Relaxed structures from a DFT study of an O vacancy near the interface of amorphous Al2O3 on amorphous InGaZn4O7

They can include metastable forms and reference structures, such as a clean host or a free molecule. Learned potentials proposed many of the starting structures, and made any amorphous part.

A periodic cell (Al104Ga22In22O309Zn88), relaxed in HSE06:
545
Lattice="11 11 0 -11 11 0 0 0 25.5228" pbc="T T T"
Zn 3.559 4.413 0.02
Al -7.396 12.336 0.01
Al 3.613 12.334 0.03
O -5.445 14.964 0.148
Zn 3.55 15.367 0.088
Zn 0.543 1.335 0.205
O -2.468 7.74 0.161
Zn 0.559 12.351 0.21
O 5.506 14.897 0.18
Al -0.319 4.578 0.325
Zn 5.036 8.609 0.313
Al -0.361 15.596 0.326
Zn 2.255 17.929 0.335
O -2.471 18.644 0.259
Zn 2.192 6.997 0.372
Zn -0.512 7.895 0.414
Zn -5.923 8.598 0.365
O 7 9.697 0.534
Ga -4.367 11.485 0.481
Ga 6.647 11.473 0.479
Zn -0.479 18.913 0.501
O -4.013 9.718 0.565
In -3.649 16.715 0.557
In -3.446 5.801 0.668
O 3.169 8.849 0.748
O -7.816 8.807 0.759
O 5.938 7.16 1.34
O 2.966 5.618 1.395
O -5.025 7.172 1.433
Zn -2.389 13.289 1.376
Zn 8.603 13.279 1.412
O 2.943 16.594 1.464
O -7.049 12.846 1.667
O 3.95 12.856 1.687
O -0.58 1.546 1.832
O -0.577 12.568 1.838
O -3.254 15.007 1.986
O -3.236 3.981 2.054
O -0.141 4.474 2.108
O 0.85 7.595 2.076
In -3.277 8.431 2.103
In 7.697 8.45 2.094
O -4.134 12.375 2.075
O 6.864 12.352 2.069
O -0.23 15.494 2.128
O 0.809 18.611 2.161
In -5.331 14.162 2.278
In 5.714 14.19 2.29
Zn 4.423 6.507 2.38
Zn 4.421 17.508 2.421
O -2.346 6.582 2.546
Zn 1.356 5.687 2.568
Zn -8.63 8.893 2.605
Zn 2.329 8.922 2.591
Zn 1.296 16.727 2.619
Zn -0.27 10.89 2.805
Zn 10.751 10.882 2.816
O -1.482 9.363 2.915
O -9.312 10.672 2.946
O -1.466 20.358 2.892
O 1.684 10.713 2.995
Ga -7.957 11.939 3.032
Ga 3.061 11.974 3.061
O -2.795 17.692 3.092
Zn 0.323 2.787 3.151
Zn 0.341 13.763 3.2
O 4.768 4.809 3.271
O 4.821 15.853 3.349
Zn -0.526 7.699 3.523
In -2.068 4.82 3.636
O 3.755 7.93 3.571
O -4.07 9.547 3.624
O 6.932 9.648 3.582
In -2.011 15.685 3.562
O -7.263 7.896 3.66
Zn -0.438 18.811 3.72
O 2.165 2.432 3.768
O -6.592 10.973 3.782
Zn -4.684 11.592 3.798
O 2.191 13.469 3.805
O 4.41 11.035 3.855
Zn 6.345 11.663 3.857
O 5.707 13.529 4.346
O 1.954 5.457 4.441
Zn -5.769 8.959 4.446
Zn 5.247 8.983 4.371
O -5.511 13.484 4.373
Ga 8.631 10.008 4.543
O 1.875 16.492 4.489
Ga -2.367 9.999 4.561
O -0.789 3.404 4.686
In 3.39 3.816 4.693
O -0.786 14.3 4.736
In 3.325 14.946 4.706
O 0.91 8.381 4.842
O -0.718 11.129 4.776
O 10.279 11.133 4.797
Zn -5.312 16.609 4.782
O -1.02 17.166 4.841
Zn -5.261 5.707 4.855
O -1.035 6.307 5.016
Zn 2.589 7.32 5.041
Ga -2.946 17.883 4.996
O -3.48 15.894 5.12
O 0.847 19.394 5.078
Zn 2.521 18.339 5.157
O -3.417 5.04 5.281
O 6.252 7.328 5.323
Zn 0.988 10.312 5.293
O -3.326 11.431 5.277
Zn -10.036 10.331 5.421
O 7.71 11.394 5.383
O -2.104 19.47 5.543
O -4.666 7.371 5.563
Zn -6.661 11.58 5.65
In 0.379 4.84 5.736
O -2.08 8.625 5.746
Zn 4.292 11.47 5.739
Ga -2.884 6.871 5.893
Zn -1.546 12.563 5.883
In 0.274 15.883 5.855
Zn 9.424 12.521 5.956
O -8.509 11.339 6.136
O -6.343 15.572 6.116
O 4.643 15.61 6.107
O 5.138 9.723 6.186
O -5.904 9.807 6.198
O 2.43 11.256 6.202
In -4.513 14.208 6.171
In 6.473 14.219 6.186
In -0.267 7.934 6.581
O 1.837 3.62 6.665
O 1.795 14.65 6.689
O 3.258 7.735 6.805
O -7.669 7.784 6.859
Zn 6.653 10.807 6.939
Zn -4.329 10.868 6.89
In -0.397 19.104 6.904
Zn 1.551 1.689 7.036
O -5.612 12.499 7.044
O 5.395 12.466 7.011
Zn 1.553 12.714 7.02
Zn 5.336 8.035 7.061
Zn -5.628 8.168 7.22
O -2.877 13.28 7.157
O 8.215 13.468 7.159
O 0.586 6.178 7.415
O 0.748 9.507 7.414
Zn 2.815 9.603 7.43
Zn -8.086 9.68 7.379
O 0.695 17.306 7.404
O 0.87 20.682 7.461
O -0.263 1.533 7.605
O -0.274 12.537 7.566
O -2.228 6.947 7.712
Zn 4.779 5.104 7.995
Zn 4.732 16.14 7.987
O -1.833 15.89 8.093
Zn 2.363 6.802 8.213
O -4.641 15.053 8.245
O 6.304 15.07 8.189
Zn -1.327 14.024 8.349
Zn 2.423 17.875 8.271
O 5.747 6.761 8.405
O -4.187 9.703 8.433
Ga 2.013 3.874 8.525
O -5.349 6.79 8.545
O 6.929 9.781 8.518
Ga 2.016 14.873 8.549
Zn -1.277 2.902 8.553
Zn 0.095 10.895 8.598
Zn -6.759 12.206 8.574
Zn 4.277 12.201 8.582
Zn -10.912 10.919 8.715
Zn -3.514 16.628 8.659
Zn -3.651 5.665 8.833
In 8.597 8.596 8.838
Zn -4.026 13.32 8.799
Zn 7.04 13.389 8.815
O -7.1 10.331 8.935
O 3.885 10.318 8.884
O -8.416 13.163 8.914
O 2.605 13.156 8.89
Zn -0.701 5.76 8.977
Zn -0.465 16.793 9.005
O 3.184 5.152 9.097
In -2.63 8.558 9.107
O 3.167 16.157 9.135
O -2.166 4.519 9.348
O 0.457 4.068 9.445
O 0.462 15.024 9.483
O -1.442 10.181 9.643
O 2.401 7.763 9.831
O 9.591 10.223 9.811
O 5.722 12.444 9.928
O 2.463 18.761 9.935
O -5.314 12.413 9.955
O -2.379 13.208 10.042
Zn -5.228 10.28 10.094
Zn 5.84 10.27 10.097
O 8.616 13.098 10.113
O 1.248 10.975 10.2
O -3.269 18.09 10.154
O -0.498 7.178 10.277
Zn 5.734 7.32 10.286
O -9.762 11.017 10.309
O -3.412 7.164 10.412
Zn -5.428 7.324 10.405
O -0.37 17.968 10.481
In 2.942 9.63 10.649
In -8.089 9.672 10.692
Ga -2.33 11.452 10.742
Ga 8.61 11.426 10.878
In -8.834 12.749 11.007
In 2.182 12.704 10.97
Ga -2.535 3.729 11.12
Ga 1.15 7.298 11.059
Zn 3.54 5.161 11.196
O 4.872 8.836 11.162
Zn 3.54 16.099 11.241
Ga 1.256 18.278 11.199
O -6.163 8.906 11.264
Zn 0.449 4.44 11.409
Zn -0.138 10.004 11.356
O -3.734 10.524 11.359
Ga -5.636 13.422 11.438
Ga 5.459 13.488 11.402
Ga -2.635 14.432 11.429
O -4.402 14.823 11.427
O 6.644 14.927 11.369
Zn 0.44 15.412 11.414
Zn -0.161 21.021 11.441
O 7.169 10.564 11.494
O -7.287 14.229 11.533
O 3.753 14.182 11.515
Zn -2.005 18.039 11.638
Zn -1.974 7.022 11.731
O -1.467 15.784 11.714
O 5.056 6.184 11.846
O 3.517 11.318 11.824
O -7.467 11.378 11.831
O -1.36 4.988 11.85
O -6.011 6.182 11.947
O 1.77 5.805 12.047
O 1.264 8.847 12.034
O -1.059 11.55 12.039
O 1.797 16.737 12.125
O 1.266 19.874 12.097
O 0.742 2.694 12.188
O 0.825 13.682 12.216
O 9.817 11.446 12.261
O -1.546 8.739 12.637
O -1.577 19.663 12.663
Zn -4.498 5.326 12.792
Zn -4.527 16.295 12.791
O -2.505 2.7 12.922
Zn 4.799 7.876 12.912
Zn -6.245 7.88 12.986
Zn -3.228 9.652 13.008
Zn 7.81 9.653 13.049
O -2.55 13.46 13.027
Ga -0.793 2.01 13.164
O -5.396 12.618 13.193
O 5.663 12.668 13.151
Ga -0.724 12.985 13.17
Al 4.171 11.537 13.417
Al -6.909 11.537 13.463
O -2.96 17.243 13.542
O -2.971 6.287 13.61
Zn 0.075 8.612 13.671
Zn -1.283 16.312 13.698
Zn 0.036 19.595 13.706
Zn -1.313 5.323 13.801
O 3.084 7.542 13.865
O 3.034 18.536 13.902
Al 2.055 6.099 14.026
O 6.387 8.328 14.095
O -4.624 8.381 14.091
Ga 7.145 13.455 14.132
Zn 4.351 14.249 14.096
Zn -6.694 14.256 14.091
Al 2.05 17.055 14.055
Zn 1.568 2.73 14.171
O 2.751 4.452 14.245
O 0.272 6.707 14.238
Ga -3.94 13.351 14.218
Zn 1.649 13.66 14.165
O 0.239 17.661 14.2
O 4.277 9.981 14.323
O 3.253 12.634 14.334
O -7.835 12.671 14.319
O 2.765 15.411 14.265
O -0.428 3.793 14.415
O -6.775 9.991 14.366
O -0.504 14.726 14.358
O -4.793 15.057 14.351
O 6.21 15.098 14.354
O 0.193 1.301 14.489
O 0.247 12.239 14.465
O -3.768 10.685 14.623
O 7.235 10.651 14.642
O 1.286 9.632 14.85
Al 2.908 8.925 14.935
Al -3.381 18.308 14.932
O 1.246 20.642 14.874
Al -3.428 7.345 14.977
Al -8.14 8.917 14.971
Al -5.192 9.786 15.256
Al 5.826 9.751 15.251
Al -10.625 11.022 15.589
Al 0.402 10.983 15.593
O -3.213 12.877 15.845
O 7.81 12.904 15.789
O -1.907 18.819 15.811
O -1.968 7.843 15.862
O 4.375 5.693 16.015
O 1.872 6.041 15.996
O -1.266 10.428 15.98
O 9.722 10.43 15.981
Al -2.858 11.173 16.026
Al 8.138 11.197 16.011
O 4.334 16.694 16.025
O 1.805 17.001 15.979
Al 0.166 17.711 16.032
Al -0.214 3.808 16.13
Al 0.237 6.732 16.06
Al -0.251 14.767 16.082
Al -5.086 15.78 16.059
Al 5.898 15.798 16.066
Al 2.988 4.444 16.155
O -4.221 6.406 16.209
O -6.396 14.24 16.169
O 4.612 14.255 16.177
Al 2.967 15.432 16.159
O -4.129 17.368 16.203
O 1.513 3.281 16.28
O 1.485 14.254 16.253
O -0.852 5.457 16.617
O -7.823 8.398 16.612
O 3.21 8.422 16.588
O -5.659 11.174 16.564
O 5.335 11.16 16.565
O -0.911 16.41 16.552
O -4.644 8.908 16.699
O 6.383 8.896 16.7
O -3.587 4.191 16.981
Al -1.26 8.964 16.982
O -3.617 15.155 16.995
Al -1.26 19.961 16.967
O 0.352 8.214 17.063
O 0.927 11.528 17.095
O -10.102 11.559 17.097
Al -6.153 12.784 17.135
Al 4.85 12.783 17.113
O 0.33 19.173 17.074
O -1.143 13.876 17.243
O -1.148 2.922 17.255
Al 3.508 6.505 17.391
Al 3.505 17.49 17.418
Al 1.627 2.015 17.542
Al 1.621 13.005 17.535
Al 7.967 13.568 17.53
Al -2.462 16.377 17.512
Al -2.409 5.368 17.563
Al -3.037 13.552 17.562
O 7.735 11.002 17.744
Al -4.586 7.45 17.783
Al 6.424 7.461 17.784
Al 1.945 8.67 17.823
O -3.261 10.977 17.756
Al 1.911 19.632 17.845
O 3.078 4.739 17.934
O -7.712 12.526 17.949
O 3.292 12.544 17.945
O 3.056 15.724 17.939
Al -4.924 10.236 17.985
Al 6.079 10.246 17.977
O -4.83 13.334 18.234
O 6.178 13.351 18.209
O -5.981 6.552 18.441
O 5.026 6.564 18.419
O -3.219 6.594 18.556
O 2.418 7.205 18.617
O -3.221 17.6 18.554
O 2.41 18.18 18.639
O -1.504 9.425 18.679
O -1.517 20.424 18.667
O -8.796 10.021 18.845
O 1.096 2.951 18.933
O 2.235 10.034 18.854
O 1.096 13.94 18.93
Al -0.799 3.074 19.107
O -1.829 4.577 19.12
O -5.026 8.807 19.076
O 5.97 8.823 19.069
O -2.199 12.892 19.091
O 8.801 12.894 19.075
Al -0.795 14.077 19.096
O -1.839 15.572 19.072
Al -2.059 11.13 19.248
Al 8.936 11.134 19.239
O -5.924 11.117 19.326
O 5.091 11.141 19.328
Al -7.684 11.324 19.251
Al 3.331 11.355 19.259
Al 2.505 4.197 19.483
Al 2.503 15.181 19.493
Al -5.276 14.101 19.736
Al 5.734 14.096 19.724
O -4.557 4.69 20.057
O 1.127 5.294 20.067
Al -5.821 5.925 20.081
Al 5.183 5.938 20.061
Al -0.994 8.502 20.074
O -7.074 14.106 20.093
O 3.937 14.101 20.113
O -4.559 15.695 20.052
O 1.128 16.282 20.082
Al -2.819 16.619 20.131
Al -1.004 19.505 20.066
Al -2.835 5.628 20.154
O 0.73 8.411 20.157
O 0.722 19.401 20.158
Al 2.017 6.962 20.323
O -0.327 11.247 20.264
O 10.666 11.237 20.271
Al 2.02 17.944 20.344
Al -9.829 10.133 20.428
Al 1.183 10.145 20.425
O -1.685 7.001 20.466
O -1.679 17.996 20.453
O 3.563 5.578 20.62
Al -5.966 8.631 20.566
Al 5.026 8.651 20.553
O -3.253 10.802 20.558
O 7.76 10.805 20.564
O 3.562 16.566 20.643
O -8.562 11.404 20.795
O 2.44 11.428 20.795
O -0.476 3.013 20.942
Al -4.906 11.336 20.862
Al 6.11 11.344 20.864
O -0.474 14.025 20.94
O -7.694 8.317 20.979
O 3.305 8.332 20.968
O -5.155 7.147 21.19
O 5.846 7.167 21.169
O -5.128 13.056 21.15
O 5.902 13.067 21.151
Al 0.56 4.351 21.415
Al 0.566 15.35 21.434
O -1.482 9.186 21.649
O 5.292 9.985 21.65
Al -0.262 1.414 21.672
O -5.713 9.974 21.655
Al -0.26 12.422 21.666
O -1.496 20.17 21.652
Al -6.795 13.611 21.828
Al 4.256 13.627 21.853
O 2.179 3.746 22.025
O -2.641 5.546 22.023
O -2.615 16.525 21.995
O 1.824 6.632 22.123
O 2.182 14.762 22.061
O 1.827 17.622 22.145
Al -1.985 7.29 22.189
Al -2.604 10.474 22.224
Al 8.401 10.472 22.24
Al -1.975 18.277 22.178
O 0.938 10.082 22.365
O 0.931 21.063 22.373
Al 3.264 5.33 22.485
O -1.772 12.116 22.515
O 9.236 12.105 22.539
Al 3.274 16.323 22.519
Al -8.669 11.303 22.591
Al 2.337 11.328 22.588
Al -8.029 8.052 22.746
Al 2.965 8.061 22.733
O -7.064 12.134 22.773
O 3.952 12.147 22.777
O -6.32 15.059 22.784
O 4.705 15.073 22.827
O 1.062 1.614 22.926
O -0.227 4.807 22.95
O 1.053 12.627 22.935
Al 5.954 7.218 23.041
O -3.381 7.934 22.996
O 7.637 7.883 23.029
O -4.174 11.311 22.98
O 6.833 11.315 22.984
O -0.219 15.795 22.976
O 4.196 6.816 23.137
Al -5.033 7.204 23.079
O -6.795 6.813 23.165
Al -2.058 4.583 23.34
O -0.576 7.486 23.264
Al -2.057 15.573 23.326
O -0.575 18.47 23.266
Al -0.398 9.302 23.363
Al -5.947 10.547 23.376
Al 5.059 10.555 23.374
O -3.457 14.362 23.371
O 7.543 14.375 23.4
Al -0.393 20.28 23.381
O -7.75 9.823 23.477
O 3.25 9.838 23.467
Al -3.111 12.644 23.527
Al 7.89 12.656 23.539
Al 0.811 6.349 23.64
Al 0.807 17.348 23.662
Al 1.644 3.26 23.764
Al 1.63 14.271 23.785
O -2.053 9.937 23.891
O 8.951 9.898 23.908
Al -4.986 15.184 23.929
Al 6.029 15.213 24.012
O 2.263 5.081 24.062
O 5.744 8.847 24.056
O -5.258 8.853 24.085
O 2.269 16.094 24.108
O -4.498 16.845 24.108
O -4.467 5.872 24.21
O 1.924 7.862 24.197
O 1.924 18.854 24.211
Al -3.317 8.878 24.546
Al 7.705 8.822 24.57
O -7.968 13.747 24.75
O 2.999 13.733 24.774
Al -8.896 9.552 24.996
Al 2.096 9.569 24.974
O 0.399 3.159 25.093
O -1.933 4.732 25.118
O 0.279 9.522 25.073
O -5.961 11.406 25.063
O 5.04 11.391 25.074
O 0.376 14.177 25.117
O -1.97 15.752 25.105
O 0.283 20.506 25.093
O -2.999 12.462 25.248
O 8.018 12.454 25.255
O 0.328 6.147 25.403
O -8.842 11.316 25.442
O 0.326 17.157 25.439
O 2.157 11.321 25.455
